Relaxed structures: R-3m Bi2GeTe4(0001) on R3m MoS2(0001)

4 cells of Bi2GeTe4(0001) on 7 of MoS2(0001), with [2-1-10] along [41-50]; the film is strained by −3.0% and −3.0% in the plane and +3.4% along its normal. The learned potential PET-MAD placed the film on the substrate, for up to three pairs of terminations. DFT then relaxed up to 6 Å on each side of the interface, with the rest of the substrate held and the rest of the film rigid, and the same atoms of each slab alone.

The interface (16 Bi, 8 Ge, 28 Mo, 56 S and 32 Te atoms), relaxed in r2SCAN+rVV10:
140
Lattice="-1.5888 8.2555 0 -6.3551 -5.5037 0 0 0 64" pbc="T T F"
S -6.357 -1.825 6.562
S -3.18 -1.825 6.562
S -4.768 0.927 6.562
S -1.591 0.926 6.562
S -6.357 3.678 6.562
S -3.18 3.678 6.562
S -1.591 6.43 6.562
Mo -4.769 -2.743 8.117
Mo -6.358 0.008 8.117
Mo -3.18 0.008 8.117
Mo -0.003 0.009 8.117
Mo -4.769 2.76 8.117
Mo -1.591 2.76 8.117
Mo -3.18 5.512 8.117
S -6.357 -1.824 9.67
S -3.18 -1.824 9.67
S -4.768 0.928 9.67
S -1.591 0.928 9.67
S -6.357 3.679 9.67
S -3.179 3.679 9.67
S -1.591 6.431 9.67
S -4.766 -2.752 12.705
S -6.355 0 12.705
S -3.178 0 12.705
S 0 0 12.705
S -4.766 2.752 12.705
S -1.589 2.752 12.705
S -3.178 5.504 12.705
Mo -6.355 -3.669 14.26
Mo -4.766 -0.917 14.26
Mo -1.589 -0.917 14.26
Mo -6.355 1.835 14.26
Mo -3.178 1.835 14.26
Mo -4.766 4.586 14.26
Mo -1.589 4.586 14.26
S -4.766 -2.752 15.815
S -6.355 0 15.815
S -3.178 0 15.815
S 0 0 15.815
S -4.766 2.752 15.815
S -1.589 2.752 15.815
S -3.178 5.504 15.815
S -6.355 -3.669 18.908
S -4.766 -0.917 18.908
S -1.589 -0.917 18.908
S -6.355 1.835 18.908
S -3.178 1.835 18.908
S -4.766 4.586 18.908
S -1.589 4.586 18.908
Mo -6.355 -1.835 20.462
Mo -3.178 -1.835 20.462
Mo -4.766 0.917 20.462
Mo -1.589 0.917 20.462
Mo -6.355 3.669 20.462
Mo -3.178 3.669 20.462
Mo -1.589 6.421 20.462
S -6.355 -3.669 22.017
S -4.766 -0.917 22.017
S -1.589 -0.917 22.017
S -6.355 1.835 22.017
S -3.178 1.835 22.017
S -4.766 4.586 22.017
S -1.589 4.586 22.017
S -4.758 0.906 25.049
S -6.346 -1.852 25.059
S -3.168 -1.849 25.06
S -1.578 0.909 25.061
S -6.352 3.658 25.06
S -3.167 3.659 25.061
S -1.585 6.409 25.059
Mo -4.756 -2.766 26.615
Mo -6.346 -0.015 26.602
Mo -3.169 -0.011 26.605
Mo -7.938 2.737 26.616
Mo -4.761 2.739 26.605
Mo -1.581 2.741 26.617
Mo -3.17 5.491 26.616
S -4.761 0.906 28.141
S -6.34 -1.844 28.168
S -3.167 -1.838 28.17
S -1.585 0.908 28.172
S -6.349 3.651 28.17
S -3.177 3.655 28.171
S -1.575 6.401 28.167
Te -3.855 -3.304 31.591
Te -0.682 -0.553 31.589
Te -4.651 0.819 31.622
Te -1.488 3.575 31.59
Bi -6.238 -3.748 33.383
Bi -3.055 -1.002 33.405
Bi -7.037 0.379 33.4
Bi -3.854 3.135 33.407
Te -5.448 -1.47 35.544
Te -2.27 1.283 35.544
Te -6.247 2.657 35.544
Te -3.064 5.408 35.553
Ge -3.852 -3.287 37.241
Ge -0.675 -0.535 37.241
Ge -4.647 0.84 37.241
Ge -1.469 3.592 37.241
Te -6.238 -3.744 38.932
Te -3.06 -0.992 38.932
Te -7.032 0.384 38.932
Te -3.854 3.135 38.932
Bi -5.442 -1.452 41.084
Bi -2.264 1.3 41.084
Bi -6.236 2.676 41.084
Bi -3.059 5.427 41.084
Te -3.855 -3.286 42.892
Te -0.677 -0.534 42.892
Te -4.649 0.842 42.892
Te -1.472 3.594 42.892
Te -6.237 -3.744 46.159
Te -3.059 -0.992 46.159
Te -7.031 0.384 46.159
Te -3.854 3.136 46.159
Bi -5.443 -1.452 47.969
Bi -2.265 1.3 47.969
Bi -6.237 2.676 47.969
Bi -3.059 5.428 47.969
Te -3.854 -3.285 50.123
Te -0.677 -0.534 50.123
Te -4.649 0.842 50.123
Te -1.471 3.594 50.123
Ge -6.235 -3.746 51.816
Ge -3.058 -0.994 51.816
Ge -7.03 0.382 51.816
Ge -3.852 3.134 51.816
Te -5.444 -1.449 53.496
Te -2.266 1.303 53.496
Te -6.238 2.679 53.496
Te -3.061 5.431 53.496
Bi -3.852 -3.283 55.657
Bi -0.675 -0.531 55.657
Bi -4.647 0.845 55.657
Bi -1.469 3.597 55.657
Te -6.239 -3.741 57.462
Te -3.061 -0.989 57.462
Te -7.033 0.387 57.462
Te -3.855 3.139 57.462

The strained slab of R-3m Bi2GeTe4(0001) alone (16 Bi, 8 Ge and 32 Te atoms), relaxed in r2SCAN+rVV10:
56
Lattice="-1.5888 8.2555 0 -6.3551 -5.5037 0 0 0 40.32" pbc="T T F"
Te -3.866 -3.323 7.227
Te -0.688 -0.571 7.227
Te -4.66 0.805 7.229
Te -1.483 3.557 7.226
Bi -6.243 -3.765 9.027
Bi -3.064 -1.014 9.029
Bi -7.038 0.362 9.029
Bi -3.858 3.116 9.028
Te -5.454 -1.485 11.178
Te -2.276 1.267 11.178
Te -6.248 2.643 11.177
Te -3.071 5.395 11.178
Ge -3.858 -3.305 12.874
Ge -0.681 -0.553 12.874
Ge -4.653 0.822 12.874
Ge -1.475 3.574 12.874
Te -6.244 -3.762 14.565
Te -3.066 -1.01 14.565
Te -7.038 0.366 14.565
Te -3.86 3.117 14.565
Bi -5.448 -1.47 16.717
Bi -2.27 1.282 16.717
Bi -6.242 2.658 16.717
Bi -3.065 5.409 16.717
Te -3.861 -3.304 18.524
Te -0.683 -0.552 18.524
Te -4.655 0.824 18.524
Te -1.478 3.576 18.524
Te -6.243 -3.762 21.792
Te -3.065 -1.01 21.792
Te -7.037 0.366 21.792
Te -3.86 3.118 21.792
Bi -5.449 -1.47 23.602
Bi -2.271 1.282 23.602
Bi -6.243 2.658 23.602
Bi -3.066 5.41 23.602
Te -3.86 -3.303 25.756
Te -0.683 -0.552 25.756
Te -4.655 0.824 25.756
Te -1.477 3.576 25.756
Ge -6.241 -3.764 27.448
Ge -3.064 -1.012 27.448
Ge -7.036 0.364 27.448
Ge -3.858 3.116 27.448
Te -5.45 -1.467 29.129
Te -2.272 1.285 29.129
Te -6.244 2.661 29.129
Te -3.067 5.413 29.129
Bi -3.858 -3.301 31.29
Bi -0.681 -0.549 31.29
Bi -4.653 0.827 31.29
Bi -1.475 3.579 31.29
Te -6.245 -3.759 33.094
Te -3.067 -1.007 33.094
Te -7.039 0.369 33.094
Te -3.861 3.121 33.094
